Relaxed structures: In0.375Ga0.625As/Al0.625Ga0.375As0.5Sb0.5 on In0.125Al0.875As(001)

Each layer is strained to the substrate's lattice, and an alloy is one quasirandom cell.

Bulk Al0.625Ga0.375As0.5Sb0.5, strained in its (001) plane (10 Al, 8 As, 6 Ga and 8 Sb atoms), relaxed in r2SCAN+rVV10:
32
Lattice="8.0865 0 0 0 8.0865 0 0 0 12.1296" pbc="T T T"
Al 3.938 4.045 0.655
Ga 0.108 4.149 0.764
Ga 4.037 8.077 0.769
Al 0.003 7.985 0.873
As 2.066 4.079 2.217
Sb 6.043 4.069 2.231
As 6.031 8.038 2.223
As 2.053 8.057 2.222
Ga 2.03 2.022 3.575
Ga 6.066 1.901 3.676
Al 2.124 6.072 3.668
Ga 5.965 6.165 3.791
Sb 0.037 1.98 5.241
Sb 4.013 1.993 5.241
As 3.995 6.113 5.232
Sb 0.031 6.102 5.254
Al 4.038 4.171 6.692
Al 8.078 4.039 6.828
Al 3.933 7.975 6.811
Ga 0.112 -0.001 6.926
Sb 2.062 4.072 8.394
Sb 6.014 4.086 8.399
As 2.067 8.04 8.39
Sb 6.039 8.056 8.38
Al 2.131 1.901 9.856
Al 5.937 2.021 9.976
Al 2.025 6.171 9.97
Al 6.073 6.079 10.088
Sb 0.027 1.996 11.428
As 3.994 1.982 11.439
As 0.042 6.112 11.438
As 4.01 6.098 11.428

A superlattice of the two layers (13 Al, 36 As, 26 Ga, 9 In and 12 Sb atoms), relaxed in r2SCAN:
96
Lattice="8.0865 0 0 0 8.0865 0 0 0 35.924" pbc="T T T"
Ga 4.047 4.158 0.608
Ga 8.082 4.105 0.677
Ga 4.024 7.97 0.658
In 0.023 8.05 0.803
As 2.041 4.152 2.048
As 6.045 4.15 2.052
As 2.171 7.972 2.234
As 5.923 7.972 2.193
In 2.088 2.074 3.628
In 5.997 2.06 3.618
Ga 6.023 6.016 3.644
Ga 2.065 6.006 3.656
As 8.085 6.049 4.993
As 8.083 2.012 5.137
As 4.047 5.946 5.131
As 4.046 2.13 5.311
Ga 4.045 4.083 6.727
In 8.085 4.069 6.694
In 0 8.038 6.695
In 4.043 8.04 6.713
As 2.119 4.06 8.222
As 5.967 4.059 8.222
As 2.019 8.08 8.338
As 6.067 8.08 8.337
Ga 2.056 2.063 9.676
Ga 6.029 2.064 9.673
Ga 2.055 6.034 9.67
Ga 6.03 6.031 9.666
As 8.083 2.144 11.03
As 8.083 5.957 10.985
As 4.046 6.057 11.11
As 4.045 2.027 11.152
Ga 0 4.083 12.525
Ga 4.041 4.07 12.549
Ga 4.051 8.056 12.537
In 8.073 8.067 12.484
As 2.014 4.124 13.944
As 6.07 4.126 13.944
As 2.098 8.002 13.98
As 5.984 8.004 14.022
Ga 2.035 6.065 15.446
In 2.019 2.018 15.483
In 6.064 2.044 15.51
Ga 6.05 6.044 15.473
As 0.014 6.083 16.877
As 4.027 6.051 16.902
As 0.011 2.013 17.119
As 4.03 2.011 17.101
Ga 0.069 4.116 18.372
Al 3.957 4.077 18.363
Al 0.003 8.026 18.42
Ga 4.038 8.032 18.404
As 2.028 4.088 19.841
As 2.029 8.037 19.822
As 6.054 8.016 19.829
Sb 6.057 4.079 19.909
Ga 2.024 2.014 21.179
Ga 6.067 1.877 21.294
Al 2.094 6.073 21.295
Ga 5.992 6.18 21.44
As 3.99 6.12 22.841
Sb 0.039 1.969 22.862
Sb 4.008 1.991 22.854
Sb 0.037 6.103 22.917
Al 4.036 4.177 24.305
Al 3.934 7.977 24.431
Al 8.073 4.022 24.46
Ga 0.12 0.007 24.566
Sb 2.063 4.069 26.018
Sb 6.005 4.088 26.028
As 2.075 8.039 26.018
Sb 6.04 8.058 26.005
Al 2.129 1.896 27.479
Al 5.935 2.019 27.602
Al 2.024 6.171 27.597
Al 6.078 6.084 27.718
Sb 0.028 1.995 29.057
As 3.99 1.971 29.053
As 0.048 6.118 29.078
As 4.01 6.111 29.05
Al 3.932 4.039 30.371
Ga 0.122 4.147 30.527
Ga 4.041 8.084 30.539
Al 0.008 7.993 30.649
Sb 6.021 4.062 31.938
As 2.096 4.075 31.968
As 6.031 8.046 32.004
As 2.063 8.067 32.007
Ga 6.059 1.938 33.432
Ga 2.054 2.038 33.367
Al 2.162 6.061 33.427
Ga 5.926 6.126 33.519
Sb 0.017 6.036 34.901
Sb 0.027 2.072 34.989
As 4.014 6.084 35.027
Sb 4.039 2.002 35.051
